Relaxed structures from a DFT study of interstitial H in amorphous InGaZnO4 (cooled at 3 K/ps)

They can include metastable forms and reference structures, such as a clean host or a free molecule. Learned potentials proposed many of the starting structures, and made any amorphous part.

A periodic cell (Ga24HIn24O96Zn24, charge +1), relaxed in HSE06:
169
Lattice="12.8569 0 0 0 12.8569 0 0 0 12.8569" pbc="T T T"
O 3.806 12.692 0.063
In 7.972 2.913 0.224
Ga 9.636 7.341 0.214
O 9.871 9.123 0.247
Ga 2.497 1.238 0.28
O 1.118 12.747 0.446
Zn 2.414 11.212 0.455
Zn 10.186 0.037 0.599
H 0.435 9.403 0.568
O 6.439 4.475 0.694
Zn 12.844 6.914 0.651
O 6.654 9.254 0.672
Ga 4.682 4.05 0.949
O 3.844 7.13 0.864
O 11.009 6.392 1.004
O 8.024 6.827 0.992
Zn 4.289 9.01 1.004
In 5.437 0.519 1.221
O 4.106 2.233 1.21
Zn 0.295 3.687 1.191
O 0.083 8.785 1.222
Zn 7.459 10.96 1.339
O 1.023 5.47 1.418
In 10.92 10.241 1.626
O 7.066 1.683 1.717
O 1.472 2.175 1.679
O 9.183 3.867 1.654
O 9.215 11.646 1.823
O 11.229 0.868 2.059
O 2.768 10.178 2.078
Ga 6.784 8.122 2.185
O 5.953 11.702 2.275
In 0.32 0.289 2.365
Zn 10.414 2.576 2.374
In 7.808 5.207 2.416
O 3.963 4.611 2.538
Ga 11.058 5.589 2.697
O 12.744 11.047 2.746
O 5.036 8.785 2.801
O 11.819 3.893 2.874
In 2.964 2.779 3.037
In 4.198 6.737 3.01
In 1.225 9.185 2.99
O 6.331 6.531 3.099
Ga 1.244 5.814 3.17
O 8.049 9.002 3.174
In 4.379 10.888 3.32
Ga 7.388 2.2 3.422
O 2.216 7.346 3.412
Zn 9.553 12.707 3.438
O 3.497 12.849 3.373
O 10.795 9.366 3.51
O 9.512 6.071 3.603
O 12.427 6.446 3.715
O 9.148 1.769 3.799
O 7.036 3.924 3.888
O 1.668 4.245 4.092
Zn 9.597 8.019 4.075
O 0.846 1.212 4.265
O 6.35 1.222 4.577
Ga 7.646 10.03 4.599
In 11.843 10.608 4.737
Zn 12.728 3.677 4.773
O 8.402 11.704 4.801
O 10.981 12.519 4.825
Zn 6.138 5.302 4.946
O 3.646 2.5 5.048
O 0.531 8.999 5.049
O 5.889 10.641 4.95
In 2.58 0.245 5.134
O 4.263 5.951 5.102
O 3.276 10.5 5.301
O 0.774 11.751 5.405
Ga 12.432 0.572 5.511
Zn 9.699 2.406 5.496
Zn 3.052 4.42 5.486
Zn 9.522 5.772 5.615
Ga 5.373 2.255 5.734
O 11.741 2.34 5.791
In 12.583 7.045 5.777
O 10.572 7.42 5.878
O 8.288 8.941 5.95
In 6.645 12.364 5.852
Ga 1.62 10.227 6.013
O 7.551 6.145 6.14
O 5.418 8.209 6.157
O 0.051 5.049 6.269
Ga 4.691 9.864 6.332
O 9.45 4.052 6.4
Zn 9.684 12.064 6.439
O 5.787 3.859 6.518
Ga 4.132 6.84 6.767
Ga 7.056 7.785 6.843
O 11.049 10.607 6.819
O 2.986 8.298 7.022
Zn 9.975 8.956 7.037
O 5.787 0.983 7.055
O 9.547 1.15 7.078
O 2.792 0.223 7.157
O 2.98 5.04 7.333
O 12.355 0.231 7.423
In 7.718 4.473 7.482
O 7.964 11.819 7.49
O 5.244 11.005 7.631
O 0.895 10.109 7.702
In 11.279 2.135 7.865
O 0.426 7.149 8.037
Zn 4.545 3.908 8.056
In 1.006 4.836 8.077
O 5.358 6.368 8.071
Zn 1.34 0.881 8.205
Ga 1.668 8.476 8.237
Ga 12.296 11.311 8.191
In 7.852 0.927 8.349
In 4.445 0.229 8.525
O 0.41 2.639 8.542
O 7.38 8.425 8.54
O 7.434 2.884 8.706
O 10.166 8.32 8.826
O 3.799 2.271 8.929
O 8.688 5.666 8.911
In 6.957 10.604 8.947
Zn 11.711 7.343 9.354
Ga 8.678 7.403 9.427
O 0.989 12.284 9.517
O 6.318 12.724 9.58
O 10.515 2.863 9.652
O 2.296 9.187 9.815
O 11.532 11.063 9.822
O 11.742 5.499 9.949
Ga 5.206 6.269 9.877
O 5.17 4.412 9.967
O 1.589 4.529 10.078
Zn 9.861 4.664 10.136
Ga 2.174 11.055 10.131
O 8.786 0.488 10.212
O 3.755 11.92 10.177
Zn 6.854 3.452 10.418
O 5.677 9.919 10.538
O 8.396 10.202 10.547
In 3.414 3.378 10.64
In 0.31 2.583 10.681
O 3.682 6.961 10.672
Zn 4.085 8.828 10.734
Ga 10.12 1.544 10.881
O 6.415 6.981 11.035
O 11.92 8.325 11.045
In 10.378 9.776 11.024
O 11.886 1.051 11.067
Ga 0.262 5.371 11.144
Ga 7.178 0.395 11.152
Zn 0.878 8.693 11.201
O 8.984 7.447 11.287
O 8.359 4.305 11.443
In 12.65 12.06 11.435
O 2.142 1.989 11.501
In 7.226 8.863 11.609
Ga 4.872 11.417 11.611
O 6.556 2.018 11.717
O 1.249 10.555 11.74
O 1.229 6.79 11.909
O 12.645 3.929 12.181
Zn 7.299 5.773 12.229
Ga 3.062 6.314 12.322
O 3.839 10.019 12.321
O 3.577 4.543 12.388
O 6.45 12.108 12.406
O 9.492 1.57 12.583
O 11.143 11.367 12.65

A periodic cell (Ga24HIn24O96Zn24, charge -1), relaxed in r2SCAN:
169
Lattice="12.8569 0 0 0 12.8569 0 0 0 12.8569" pbc="T T T"
Ga 2.491 1.237 0.212
Ga 9.665 7.358 0.238
O 9.878 9.141 0.244
In 8.042 2.885 0.274
Zn 2.435 11.176 0.391
O 1.164 12.721 0.407
Zn 10.306 0.015 0.661
O 6.481 4.444 0.709
O 6.694 9.258 0.726
Zn 0.008 6.903 0.845
Ga 4.692 4.063 0.938
O 3.873 7.09 0.895
In 5.486 0.57 1.024
O 11.001 6.358 1.032
Zn 4.351 8.958 0.978
O 4.127 2.239 1.062
Zn 0.272 3.712 1.117
O 8.058 6.81 1.056
O 0.128 8.8 1.093
Zn 7.46 11.011 1.33
O 1.083 5.444 1.445
O 1.435 2.244 1.545
In 11.154 10.176 1.527
O 7.106 1.643 1.729
O 9.27 3.84 1.705
O 9.233 11.634 1.806
O 2.829 10.181 2.042
O 11.373 0.845 2.078
Ga 6.838 8.055 2.2
O 5.887 11.784 2.251
In 0.547 0.332 2.425
Zn 10.485 2.496 2.418
In 7.827 5.14 2.459
O 4.032 4.531 2.584
Ga 11.05 5.498 2.707
O 12.813 11.086 2.737
O 5.075 8.712 2.801
O 11.871 3.846 2.869
In 1.204 9.174 2.865
In 2.966 2.653 2.975
In 4.198 6.674 3.047
O 2.874 0.428 3.051
O 6.341 6.461 3.143
Ga 1.258 5.77 3.213
O 8.095 8.865 3.264
In 4.442 10.781 3.274
O 2.226 7.322 3.446
O 10.83 9.38 3.441
Zn 9.52 12.637 3.436
Ga 7.368 2.093 3.457
O 9.526 6 3.644
O 12.422 6.44 3.681
O 9.146 1.717 3.814
O 7.05 3.834 3.934
Zn 9.739 7.95 3.964
O 1.741 4.198 4.083
O 0.737 1.448 4.402
O 6.292 1.087 4.564
Ga 7.682 9.945 4.643
Zn 12.835 3.526 4.75
In 11.854 10.644 4.697
O 8.355 11.66 4.801
O 10.928 12.539 4.827
O 5.89 10.469 4.929
Zn 6.164 5.268 4.963
O 0.536 9.095 4.967
In 2.559 0.334 5.101
O 3.699 2.418 5.057
O 3.351 11.05 5.093
O 4.293 5.925 5.206
O 0.734 11.876 5.375
Ga 12.347 0.638 5.535
Zn 9.601 2.485 5.493
Zn 3.107 4.323 5.482
Ga 5.418 2.211 5.734
Zn 9.525 5.796 5.684
In 12.63 7.102 5.739
O 11.607 2.415 5.802
O 10.574 7.456 5.828
In 6.573 12.231 5.924
Ga 1.647 10.377 5.966
O 7.548 6.198 6.138
O 8.208 9.011 6.132
O 0.126 5.069 6.208
Ga 4.542 9.909 6.314
Zn 9.653 12.096 6.426
O 5.829 3.814 6.512
O 9.384 4.085 6.486
O 5.29 8.197 6.494
O 2.846 9.118 6.616
O 10.996 10.636 6.778
Ga 7.021 7.794 6.943
Ga 4.219 6.64 6.971
Zn 9.977 8.977 7.012
O 5.846 0.993 7.098
O 9.481 1.192 7.064
O 2.775 0.279 7.156
O 12.283 0.292 7.436
O 3.064 4.742 7.364
O 5.291 11.099 7.518
O 7.994 11.812 7.52
In 7.629 4.575 7.578
O 0.791 10.22 7.695
In 11.207 2.214 7.859
O 0.495 7.285 7.884
In 1.057 4.831 8.032
H 3.089 7.163 7.975
Zn 4.658 3.75 8.12
Ga 1.816 8.583 8.075
Zn 1.305 0.923 8.185
O 5.607 6.087 8.153
Ga 12.225 11.344 8.159
In 7.808 0.961 8.338
In 4.436 0.217 8.524
O 0.388 2.692 8.5
O 7.376 8.381 8.668
O 7.406 2.924 8.775
O 10.225 8.378 8.81
O 8.762 5.696 8.944
In 6.984 10.591 8.946
O 3.867 2.218 9.023
Zn 11.884 7.515 9.29
Ga 8.79 7.433 9.455
O 1.021 12.384 9.526
O 2.542 9.28 9.578
O 6.345 12.696 9.608
O 10.586 2.913 9.727
O 11.471 11.238 9.807
O 11.772 5.633 9.884
Ga 5.254 6.197 9.968
Ga 2.166 11.031 9.96
O 5.194 4.344 10.11
O 1.573 4.59 10.08
O 3.765 11.901 10.129
O 8.831 0.515 10.181
Zn 9.927 4.721 10.167
Zn 6.864 3.387 10.524
O 5.69 9.897 10.511
In 0.238 2.701 10.645
O 8.402 10.233 10.587
In 3.371 3.399 10.672
O 3.693 6.917 10.665
Zn 4.057 8.805 10.684
Ga 10.15 1.543 10.915
O 11.914 8.429 10.997
In 10.406 9.891 11.022
Ga 0.256 5.51 11.13
Ga 7.262 0.321 11.16
O 11.912 1.125 11.178
O 6.359 6.963 11.193
O 8.957 7.377 11.33
In 12.752 12.14 11.416
O 2.064 2.012 11.457
O 8.416 4.269 11.476
In 7.226 8.857 11.626
O 1.338 10.597 11.615
Ga 4.865 11.392 11.56
O 6.598 1.919 11.805
Zn 0.62 8.864 11.934
O 1.222 6.856 11.977
O 12.565 4.063 12.146
Zn 7.379 5.756 12.253
Ga 3.037 6.342 12.334
O 3.883 9.968 12.315
O 3.532 4.565 12.428
O 6.503 12.024 12.398
O 9.498 1.491 12.615
O 11.213 11.376 12.602
O 3.835 12.681 12.802

A periodic cell (Ga24HIn24O96Zn24, charge -1), relaxed in HSE06:
169
Lattice="12.8569 0 0 0 12.8569 0 0 0 12.8569" pbc="T T T"
Ga 2.505 1.246 0.234
Ga 9.675 7.358 0.245
In 8.021 2.881 0.26
O 9.923 9.132 0.252
Zn 2.443 11.195 0.414
O 1.171 12.745 0.418
Zn 10.31 0.029 0.68
O 6.478 4.449 0.702
O 6.729 9.255 0.719
Zn 0.021 6.9 0.833
Ga 4.697 4.061 0.929
O 3.862 7.09 0.872
In 5.477 0.562 1.043
Zn 4.332 8.952 0.972
O 4.132 2.24 1.076
Zn 0.267 3.719 1.133
O 11.011 6.365 1.052
O 8.068 6.812 1.054
O 0.152 8.792 1.106
Zn 7.463 11.019 1.332
O 1.055 5.446 1.486
In 11.183 10.178 1.522
O 1.444 2.263 1.551
O 7.083 1.648 1.723
O 9.228 3.809 1.697
O 9.236 11.646 1.814
O 11.403 0.88 2.059
O 2.84 10.181 2.057
Ga 6.852 8.058 2.194
O 5.869 11.774 2.246
In 0.553 0.351 2.428
Zn 10.48 2.51 2.426
In 7.832 5.143 2.441
O 4.016 4.541 2.559
Ga 11.086 5.535 2.738
O 12.824 11.094 2.725
O 5.085 8.707 2.782
O 11.853 3.865 2.898
In 1.219 9.176 2.87
In 2.963 2.671 2.969
In 4.208 6.668 3.016
O 2.83 0.456 3.054
O 6.341 6.461 3.114
Ga 1.272 5.78 3.241
O 8.082 8.869 3.288
In 4.459 10.748 3.279
Ga 7.388 2.11 3.44
O 2.251 7.326 3.43
O 10.847 9.393 3.428
Zn 9.499 12.623 3.457
O 9.53 6.018 3.617
O 12.447 6.441 3.746
O 9.155 1.714 3.816
O 7.046 3.844 3.906
Zn 9.745 7.973 3.949
O 1.749 4.206 4.1
O 0.724 1.468 4.42
O 6.351 1.095 4.575
Ga 7.657 9.92 4.682
In 11.872 10.648 4.676
Zn 12.838 3.518 4.766
O 8.353 11.631 4.822
O 10.937 12.527 4.828
O 5.885 10.503 4.933
O 3.74 2.4 5.014
Zn 6.175 5.267 4.958
O 0.563 9.123 4.961
In 2.556 0.361 5.094
O 3.351 11.054 5.079
O 4.303 5.919 5.19
O 0.738 11.901 5.35
Ga 12.347 0.63 5.54
Zn 9.63 2.46 5.509
Zn 3.145 4.307 5.475
Zn 9.489 5.815 5.645
Ga 5.446 2.206 5.719
In 12.614 7.093 5.797
O 10.567 7.456 5.807
O 11.625 2.4 5.861
Ga 1.656 10.411 5.948
In 6.59 12.239 5.932
O 7.529 6.195 6.153
O 8.161 8.983 6.163
O 0.135 5.064 6.265
Ga 4.534 9.957 6.324
O 9.367 4.096 6.424
O 5.281 8.247 6.43
Zn 9.639 12.08 6.415
O 5.849 3.805 6.51
O 2.844 9.192 6.694
O 10.967 10.605 6.753
Ga 4.218 6.73 6.897
Ga 6.966 7.764 6.995
Zn 9.938 8.942 7.007
O 2.789 0.299 7.142
O 5.847 0.986 7.089
O 9.481 1.173 7.075
O 12.272 0.249 7.446
O 3.048 4.529 7.367
O 5.304 11.116 7.527
O 7.989 11.81 7.532
In 7.666 4.548 7.55
O 0.787 10.331 7.683
H 2.938 7.024 7.75
In 11.212 2.135 7.9
O 0.417 7.426 7.852
In 1.097 4.628 8.008
Zn 4.676 3.679 8.109
O 5.589 6.232 8.108
Ga 1.717 8.697 8.084
Ga 12.134 11.305 8.128
Zn 1.297 0.834 8.197
In 7.81 0.952 8.345
In 4.45 0.194 8.523
O 0.38 2.61 8.551
O 7.404 2.914 8.748
O 7.367 8.398 8.691
O 10.196 8.351 8.802
O 8.724 5.689 8.949
In 6.999 10.597 8.964
O 3.944 2.166 9.09
Zn 11.856 7.506 9.302
Ga 8.77 7.425 9.468
O 2.478 9.291 9.607
O 6.358 12.69 9.607
O 10.542 2.891 9.704
O 1.076 12.445 9.65
O 11.479 11.236 9.808
O 11.744 5.642 9.928
Ga 5.257 6.231 9.922
O 5.196 4.381 10.03
Ga 2.172 11.052 10.032
O 1.571 4.55 10.061
O 3.798 11.87 10.127
O 8.823 0.516 10.183
Zn 9.92 4.715 10.16
Zn 6.864 3.409 10.492
O 5.704 9.899 10.519
O 3.705 6.943 10.641
O 8.413 10.213 10.601
In 0.286 2.644 10.692
In 3.404 3.4 10.658
Zn 4.046 8.838 10.661
Ga 10.136 1.548 10.921
O 11.916 8.464 10.986
In 10.409 9.904 11.041
Ga 0.262 5.472 11.11
Ga 7.252 0.345 11.158
O 11.894 1.121 11.182
O 6.367 6.96 11.167
O 8.954 7.374 11.343
In 12.747 12.144 11.439
O 2.111 2.038 11.487
O 8.405 4.266 11.472
In 7.222 8.846 11.62
Ga 4.881 11.393 11.572
O 1.331 10.603 11.665
O 6.594 1.946 11.777
Zn 0.619 8.856 11.935
O 1.223 6.819 11.966
O 12.593 4.034 12.141
Zn 7.38 5.761 12.247
Ga 3.055 6.347 12.296
O 3.892 9.978 12.314
O 3.578 4.577 12.391
O 6.498 12.052 12.398
O 9.468 1.478 12.608
O 11.213 11.382 12.609
O 3.84 12.687 12.815

A periodic cell (Ga24HIn24O96Zn24, charge -1), relaxed in r2SCAN:
169
Lattice="12.8569 0 0 0 12.8569 0 0 0 12.8569" pbc="T T T"
Ga 9.653 7.377 0.195
Ga 2.592 1.159 0.318
In 8.066 2.992 0.26
O 9.761 9.176 0.275
O 3.89 12.642 0.273
Zn 2.353 11.051 0.387
O 1.177 12.665 0.393
Zn 10.242 12.849 0.584
O 6.483 4.51 0.725
Zn 12.822 6.967 0.716
O 6.651 9.303 0.731
O 10.97 6.31 0.899
O 3.809 7.171 0.907
Ga 4.699 4.103 0.983
Zn 4.338 9.018 0.995
O 8.022 6.88 1.053
Zn 0.361 3.595 1.153
O 0.045 8.782 1.207
In 5.569 0.574 1.286
O 4.2 2.265 1.254
O 1.016 5.41 1.354
Zn 7.563 10.949 1.389
In 11.194 10.12 1.497
O 1.55 2.076 1.714
O 9.328 3.971 1.743
O 7.183 1.773 1.765
O 9.295 11.631 1.797
O 11.298 0.778 2.054
O 2.796 10.16 2.08
Ga 6.785 8.12 2.218
Zn 10.438 2.448 2.321
O 6.083 11.744 2.345
In 0.403 0.235 2.363
In 7.743 5.218 2.439
Ga 10.891 5.337 2.51
O 3.998 4.62 2.589
O 11.866 3.736 2.788
O 5.04 8.793 2.834
O 12.828 11.045 2.793
In 1.185 9.115 2.886
In 4.134 6.752 3.046
In 3.045 2.699 3.104
Ga 1.157 5.734 3.117
O 6.281 6.536 3.161
O 8.014 8.951 3.305
In 4.431 10.898 3.254
O 2.131 7.266 3.433
O 10.774 9.399 3.416
Zn 9.564 12.623 3.427
Ga 7.434 2.224 3.506
O 9.461 6.043 3.53
O 3.542 12.827 3.494
O 12.278 6.275 3.583
O 9.193 1.728 3.807
Zn 9.677 7.966 3.826
O 7.051 3.952 3.973
O 1.667 4.176 4.031
O 0.894 1.043 4.334
O 6.338 1.248 4.601
Zn 12.738 3.539 4.682
Ga 7.581 9.988 4.716
In 11.856 10.521 4.724
O 8.359 11.676 4.817
O 10.963 12.451 4.831
Zn 6.053 5.359 4.999
O 0.423 8.841 5.021
O 5.814 10.688 4.964
O 3.712 2.648 5.096
O 4.186 6.055 5.179
In 2.503 12.694 5.227
Ga 12.426 0.47 5.532
Zn 9.748 2.455 5.474
Zn 2.988 4.479 5.47
Zn 9.316 5.842 5.519
O 3.144 10.452 5.48
In 12.371 6.873 5.609
O 0.709 11.532 5.591
O 10.383 7.472 5.732
Ga 5.391 2.325 5.774
O 11.746 2.253 5.771
In 6.653 12.408 5.928
O 0.011 4.874 6.134
O 7.418 6.237 6.222
Ga 1.545 9.8 6.202
O 9.396 4.119 6.308
O 7.965 9.062 6.252
O 5.111 8.344 6.431
Ga 4.685 10.091 6.413
Zn 9.669 12.068 6.398
O 5.8 3.948 6.565
O 10.925 10.527 6.773
Ga 3.841 6.908 6.867
O 9.557 1.196 7.048
Zn 9.801 8.903 6.992
O 5.903 1.126 7.12
Ga 6.766 7.777 7.072
O 2.886 0.263 7.203
O 2.362 8.073 7.16
O 2.893 5.098 7.342
O 12.336 0.164 7.457
In 7.723 4.5 7.495
H 0.966 7.316 7.547
O 8.059 11.88 7.542
O 5.39 11.264 7.596
O 0.082 6.906 7.759
In 11.297 2.083 7.882
O 0.754 10.054 7.862
In 0.884 4.754 8.03
Zn 1.351 0.862 8.13
Zn 4.526 4.072 8.06
O 5.218 6.475 8.117
Ga 12.15 11.191 8.08
In 7.946 0.999 8.404
O 0.419 2.615 8.495
In 4.542 0.403 8.594
O 7.517 2.952 8.791
O 10.177 8.314 8.781
O 7.269 8.394 8.756
O 3.847 2.422 8.923
O 8.687 5.679 8.942
Ga 1.744 8.741 8.909
In 7.037 10.688 8.989
O 3.185 9.91 9.178
Ga 8.719 7.425 9.447
Zn 11.78 7.435 9.407
O 6.447 12.829 9.607
O 10.534 2.896 9.651
O 1.2 12.63 9.712
O 11.571 11.134 9.792
O 5.225 4.533 9.993
O 11.751 5.547 9.974
Ga 5.16 6.398 9.953
O 1.577 4.484 10.066
Zn 9.912 4.705 10.146
Ga 2.432 11.338 10.06
O 8.893 0.55 10.302
O 3.924 12.343 10.407
Zn 6.889 3.557 10.466
O 5.776 10.095 10.612
O 8.45 10.268 10.575
In 0.476 2.49 10.663
In 3.478 3.464 10.678
O 3.612 7.14 10.678
Zn 4.133 9.013 10.656
Ga 10.218 1.629 10.961
O 11.947 1.067 11.124
Zn 0.759 8.649 11.108
In 10.408 9.9 11.072
Ga 7.26 0.472 11.199
Ga 0.258 5.32 11.183
O 6.265 7.07 11.23
O 11.749 8.313 11.181
O 8.876 7.394 11.319
In 12.778 12.055 11.376
O 8.424 4.378 11.494
O 1.41 10.52 11.474
O 2.288 2.043 11.602
In 7.251 8.924 11.648
Ga 4.951 11.525 11.735
O 6.628 2.103 11.76
O 1.181 6.759 11.935
O 12.666 3.822 12.158
Zn 7.333 5.856 12.237
Ga 3.017 6.414 12.332
O 3.911 10.069 12.337
O 3.639 4.655 12.402
O 6.561 12.207 12.489
O 11.226 11.368 12.588
O 9.624 1.657 12.694

A periodic cell (Ga24HIn24O96Zn24, charge -1), relaxed in HSE06:
169
Lattice="12.8569 0 0 0 12.8569 0 0 0 12.8569" pbc="T T T"
Ga 9.649 7.385 0.188
Ga 2.591 1.179 0.325
In 8.069 2.989 0.258
O 9.784 9.178 0.28
O 3.896 12.675 0.259
Zn 2.37 11.079 0.394
O 1.186 12.686 0.414
Zn 10.263 0.001 0.597
O 6.479 4.513 0.713
Zn 12.81 6.972 0.715
O 6.675 9.3 0.713
O 10.96 6.318 0.904
O 3.798 7.176 0.912
Ga 4.7 4.112 0.971
O 8.024 6.881 1.04
Zn 4.316 9.02 0.99
Zn 0.358 3.606 1.159
O 0.036 8.776 1.241
In 5.573 0.581 1.273
O 4.204 2.278 1.268
O 1.001 5.42 1.37
Zn 7.565 10.961 1.371
In 11.203 10.118 1.504
O 1.56 2.091 1.728
O 9.304 3.967 1.734
O 7.169 1.782 1.764
O 9.299 11.645 1.798
O 11.319 0.808 2.047
O 2.805 10.157 2.079
Ga 6.791 8.126 2.2
Zn 10.43 2.463 2.339
O 6.077 11.749 2.321
In 0.402 0.237 2.368
In 7.737 5.224 2.42
Ga 10.895 5.361 2.515
O 3.991 4.649 2.567
O 11.848 3.757 2.794
O 5.049 8.801 2.819
O 12.838 11.046 2.793
In 1.198 9.123 2.886
In 4.141 6.766 3.04
In 3.042 2.765 3.085
Ga 1.154 5.757 3.123
O 6.279 6.546 3.135
O 8.009 8.955 3.296
In 4.455 10.884 3.251
O 2.141 7.278 3.421
O 10.762 9.43 3.424
Zn 9.555 12.628 3.436
Ga 7.432 2.233 3.502
O 9.456 6.053 3.514
O 12.28 6.281 3.602
O 3.574 12.755 3.56
O 9.189 1.738 3.807
Zn 9.679 7.98 3.829
O 7.041 3.964 3.942
O 1.655 4.199 4.037
O 0.898 0.994 4.335
O 6.372 1.258 4.626
Zn 12.714 3.566 4.689
Ga 7.59 10.013 4.687
In 11.871 10.522 4.72
O 8.341 11.698 4.822
O 10.966 12.44 4.829
O 3.742 2.676 5.045
Zn 6.053 5.353 4.997
O 0.422 8.827 5.018
O 5.819 10.669 4.973
O 4.194 6.075 5.178
In 2.494 12.645 5.245
Ga 12.422 0.462 5.528
Zn 9.75 2.434 5.492
Zn 3.005 4.483 5.455
Zn 9.306 5.832 5.497
O 3.143 10.418 5.526
In 12.366 6.867 5.624
O 0.71 11.502 5.602
O 10.388 7.455 5.721
O 11.753 2.241 5.779
Ga 5.392 2.325 5.772
In 6.634 12.401 5.939
O 12.81 4.871 6.154
O 7.413 6.241 6.224
O 8.013 9.077 6.204
Ga 1.54 9.767 6.214
O 9.356 4.111 6.281
Ga 4.692 10.072 6.431
Zn 9.662 12.058 6.398
O 5.132 8.328 6.518
O 5.811 3.942 6.561
O 10.931 10.531 6.771
Ga 3.835 6.894 6.879
Ga 6.842 7.825 7.009
Zn 9.84 8.893 6.985
O 5.882 1.116 7.112
O 9.569 1.184 7.066
O 2.891 0.291 7.196
O 2.363 8.06 7.173
O 2.843 5.077 7.306
O 12.344 0.152 7.452
In 7.723 4.496 7.493
O 8.046 11.887 7.543
H 0.977 7.297 7.557
O 5.403 11.255 7.593
O 0.096 6.89 7.757
In 11.31 2.054 7.888
O 0.744 10.037 7.863
In 0.876 4.736 8.016
Zn 1.347 0.848 8.135
Zn 4.539 4.147 8.074
Ga 12.153 11.18 8.082
O 5.106 6.339 8.156
In 7.948 0.997 8.402
O 0.411 2.606 8.511
In 4.537 0.442 8.598
O 7.272 8.383 8.718
O 7.513 2.943 8.775
O 10.168 8.271 8.761
O 3.872 2.459 8.925
O 8.669 5.666 8.945
Ga 1.742 8.737 8.914
In 7.03 10.701 8.992
O 3.176 9.913 9.186
Ga 8.704 7.414 9.442
Zn 11.772 7.426 9.415
O 10.529 2.872 9.638
O 6.445 12.841 9.602
O 1.202 12.623 9.719
O 11.57 11.132 9.793
O 11.742 5.544 9.989
Ga 5.136 6.374 9.987
O 1.567 4.479 10.05
O 5.23 4.521 10.082
Zn 9.908 4.689 10.137
Ga 2.434 11.338 10.071
O 8.892 0.54 10.289
O 3.931 12.343 10.388
Zn 6.9 3.54 10.462
O 5.786 10.098 10.605
O 8.457 10.239 10.554
In 0.476 2.483 10.672
In 3.464 3.473 10.675
O 3.62 7.151 10.723
Zn 4.13 9.026 10.659
Ga 10.218 1.613 10.952
O 11.951 1.062 11.119
Zn 0.751 8.656 11.114
In 10.408 9.911 11.087
Ga 7.267 0.475 11.191
Ga 0.26 5.311 11.173
O 6.29 7.076 11.195
O 11.739 8.332 11.177
O 8.878 7.406 11.314
In 12.777 12.052 11.372
O 8.426 4.369 11.497
O 1.413 10.539 11.489
O 2.288 2.05 11.601
In 7.249 8.922 11.634
Ga 4.958 11.537 11.719
O 6.649 2.095 11.766
O 1.167 6.744 11.943
O 12.683 3.816 12.153
Zn 7.339 5.855 12.226
O 3.926 10.094 12.336
O 3.607 4.651 12.413
Ga 2.997 6.41 12.351
O 6.559 12.213 12.473
O 11.241 11.367 12.595
O 9.609 1.643 12.673
